Relaxed crystal structures

ZrIrSi (Pnma), relaxed in PBE:
{"group": "Pnma", "cell": {"a": 6.581, "b": 3.976, "c": 7.437}, "sites": [["Zr", "4c", 0.018, 0.25, 0.6818], ["Ir", "4c", 0.1515, 0.25, 0.0653], ["Si", "4c", 0.2785, 0.25, 0.3815]]}

ZrOsSi (Ima2), relaxed in PBE:
{"group": "Ima2", "cell": {"a": 7.471, "b": 11.549, "c": 6.701}, "sites": [["Zr", "4b", 0.25, 0.1987, 0.2964], ["Zr", "4b", 0.25, 0.7811, 0.276], ["Zr", "4b", 0.25, 0.9971, 0.9182], ["Os", "8c", 0.0253, 0.3765, 0.1225], ["Os", "4a", 0, 0, 0.2542], ["Si", "8c", 0.006, 0.1673, 0.9977], ["Si", "4b", 0.25, 0.9764, 0.5066]]}

Zr3Os4Si2 (P-6), relaxed in PBE:
{"group": "P-6", "cell": {"a": 7.114, "c": 3.346}, "sites": [["Zr", "3j", 0.3976, -0.006, 0], ["Os", "3k", 0.76, 0.0181, 0.5], ["Si", "1a", 0, 0, 0], ["Os", "1d", "1/3", "2/3", 0.5], ["Si", "1f", "2/3", "1/3", 0.5]]}

Zr4Os5Si3 (Amm2), relaxed in PBE:
{"group": "Amm2", "cell": {"a": 8.142, "b": 5.335, "c": 8.996}, "sites": [["Zr", "4c", 0.1895, 0, 0.333], ["Zr", "4c", 0.3145, 0, 0.6611], ["Si", "4c", 0.2519, 0, 0.0007], ["Si", "2a", 0, 0, 0.8199], ["Os", "4d", 0, 0.2471, 0.0825], ["Os", "2b", 0.5, 0, 0.1784], ["Os", "4e", 0.5, 0.2491, 0.9183]]}

Zr2Os2Si (C2/c), relaxed in PBE:
{"group": "C2/c", "cell": {"a": 9.538, "b": 5.206, "c": 7.516, "beta": 102.66}, "sites": [["Zr", "8f", 0.3587, 0.1453, 0.3515], ["Os", "8f", 0.1357, 0.1492, 1.0098], ["Si", "4e", 0, 0.1171, 0.25]]}

Zr2Ir2Si (C2/c), relaxed in PBE:
{"group": "C2/c", "cell": {"a": 9.519, "b": 5.605, "c": 6.797, "beta": 106.31}, "sites": [["Zr", "8f", 0.3451, 0.1127, 0.3477], ["Ir", "8f", 0.1254, 0.116, 0.9834], ["Si", "4e", 0, 0.207, 0.25]]}

Zr3Ta2Si3 (P63/mcm), relaxed in PBE:
{"group": "P6_3/mcm", "cell": {"a": 7.835, "c": 5.398}, "sites": [["Ta", "4d", "1/3", "2/3", 0], ["Zr", "6g", 0.2536, 0, 0.25], ["Si", "6g", 0.6048, 0, 0.25]]}

Zr2Ir2Si (C2/m), relaxed in PBE:
{"group": "C2/m", "cell": {"a": 10.292, "b": 3.979, "c": 9.634, "beta": 116.55}, "sites": [["Zr", "4i", 0.996, 0, 0.3167], ["Zr", "4i", 0.1926, 0, 0.1067], ["Ir", "4i", 0.2677, 0, 0.6232], ["Ir", "4i", 0.4599, 0, 0.1122], ["Si", "4i", 0.3672, 0, 0.4343]]}

Zr3Os4Si2 (P-62m), relaxed in PBE:
{"group": "P-62m", "cell": {"a": 6.586, "c": 3.994}, "sites": [["Zr", "3f", 0.4148, 0, 0], ["Os", "3g", 0.7512, 0, 0.5], ["Os", "1a", 0, 0, 0], ["Si", "2d", "1/3", "2/3", 0.5]]}

Zr6Os7Si5 (P-62m), relaxed in PBE:
{"group": "P-62m", "cell": {"a": 6.637, "c": 7.735}, "sites": [["Zr", "3f", 0.4084, 0, 0], ["Zr", "3g", 0.4168, 0, 0.5], ["Os", "6i", 0.7545, 0, 0.2619], ["Os", "1a", 0, 0, 0], ["Si", "1b", 0, 0, 0.5], ["Si", "4h", "1/3", "2/3", 0.2494]]}

Zr6Os7Si5 (Imm2), relaxed in PBE:
{"group": "Imm2", "cell": {"a": 7.624, "b": 11.551, "c": 6.68}, "sites": [["Zr", "2a", 0, 0, 0], ["Zr", "2b", 0, 0.5, 0.4996], ["Zr", "4d", 0, 0.1942, 0.3909], ["Zr", "4d", 0, 0.2843, 0.8766], ["Os", "2a", 0, 0, 0.6038], ["Os", "4c", 0.2629, 0, 0.3414], ["Os", "8e", 0.2251, 0.3757, 0.2122], ["Si", "2b", 0, 0.5, 0.0744], ["Si", "8e", 0.2491, 0.3333, 0.5899]]}

Zr6Os7Si5 (Pmm2), relaxed in PBE:
{"group": "Pmm2", "cell": {"a": 3.906, "b": 11.461, "c": 6.605}, "sites": [["Zr", "1a", 0, 0, 0.004], ["Zr", "2g", 0, 0.2096, 0.3836], ["Zr", "1b", 0, 0.5, 0.514], ["Zr", "2g", 0, 0.2906, 0.8819], ["Os", "1a", 0, 0, 0.585], ["Os", "1c", 0.5, 0, 0.3428], ["Os", "2h", 0.5, 0.1241, 0.716], ["Os", "1d", 0.5, 0.5, 0.8469], ["Os", "2h", 0.5, 0.3781, 0.2139], ["Si", "1b", 0, 0.5, 0.0932], ["Si", "2h", 0.5, 0.3342, 0.5913], ["Si", "2h", 0.5, 0.1674, 0.0923]]}
